Relaxed point defects in ZnGa2O4 (Fd-3m)

Each is one defect in a periodic cell, named by the atoms that it adds and removes. Nearby atoms may have rearranged, and its site needn't be the most stable one. Unless it was free, the lattice is the bulk crystal's, which may come from another functional.

One O vacancy (Ga24O47Zn12), relaxed in r2SCAN:
83
Lattice="-8.3281 4.1641 -4.1641 4.1641 8.3281 4.1641 0 -12.4922 -12.4922" pbc="T T T"
Zn -7.097 -7.099 -15.425
O -1.989 -8.427 -12.592
O -4.29 -6.166 -12.618
O -6.165 -4.289 -12.617
Ga -2.061 -10.417 -12.484
Ga -4.17 -4.171 -12.498
O -4.077 -2.191 -12.405
Zn -3.13 -7.296 -11.458
Zn -7.293 -3.126 -11.457
O 0.088 -8.232 -10.509
O -4.078 -4.073 -10.519
O -2.182 -2.189 -10.51
Ga -0.003 -6.244 -10.415
Ga -2.09 -4.17 -10.418
Ga -4.161 -2.068 -10.421
Ga -6.228 0.005 -10.419
O -1.993 -6.154 -10.322
O -0.1 -4.264 -10.318
O -6.146 -1.985 -10.325
O -4.236 -0.075 -10.317
Zn -1.042 -1.055 -9.372
O -0.099 -6.152 -8.43
O -1.988 -4.264 -8.431
O -4.265 -1.994 -8.431
O -6.155 -0.103 -8.428
Ga -2.102 2.062 -8.354
Ga 0 -4.164 -8.33
Ga -6.246 -2.09 -8.336
Ga -4.171 -0.01 -8.337
O 1.984 -4.07 -8.235
O 0.101 -2.181 -8.234
O -2.182 0.084 -8.235
O -4.079 1.979 -8.234
Zn -3.124 -3.128 -7.291
Zn -7.291 1.038 -7.292
O -2.183 1.982 -6.363
O 0.101 -4.069 -6.346
O 1.981 -2.177 -6.341
O -4.073 0.091 -6.348
Ga -0.002 -2.086 -6.25
O -1.988 -1.988 -6.152
O -0.101 -0.097 -6.151
Ga -2.086 -0.002 -6.245
Ga -4.171 2.075 -6.246
O -4.264 4.062 -6.155
Ga -6.254 4.17 -6.227
O -6.16 2.18 -6.145
Zn 3.114 -1.041 -5.204
Zn -1.044 3.114 -5.211
O -0.1 -1.987 -4.261
O -1.988 -0.096 -4.261
O -4.265 2.171 -4.264
Ga -2.085 -2.079 -4.165
Ga 0 0.001 -4.163
Ga -6.256 2.096 -4.16
Ga 2.077 2.079 -4.167
O -6.153 4.089 -4.235
Ga -4.172 4.154 -4.171
O 1.983 0.095 -4.063
O 0.093 1.985 -4.064
O -2.184 4.253 -4.073
O -4.07 6.143 -4.08
Zn -3.122 1.042 -3.119
O 0.094 0.095 -2.179
O 1.987 1.987 -2.183
O -4.069 4.247 -2.183
O -2.199 6.144 -2.183
Ga 0.008 2.076 -2.062
Ga -2.08 4.157 -2.087
Ga -4.189 6.226 -2.102
O -1.977 2.173 -1.978
O -0.099 4.066 -1.988
O -4.289 8.202 -2.001
Zn 3.124 3.123 -1.05
Zn -1.05 7.28 -1.048
O -0.068 2.178 -0.069
Ga -0.006 4.158 -0.006
O 1.984 4.26 0.088
O 0.093 6.147 0.093
O -2.191 8.42 0.086
O 1.985 6.134 1.985
Ga 2.065 4.146 2.065
Zn 3.123 7.29 3.123
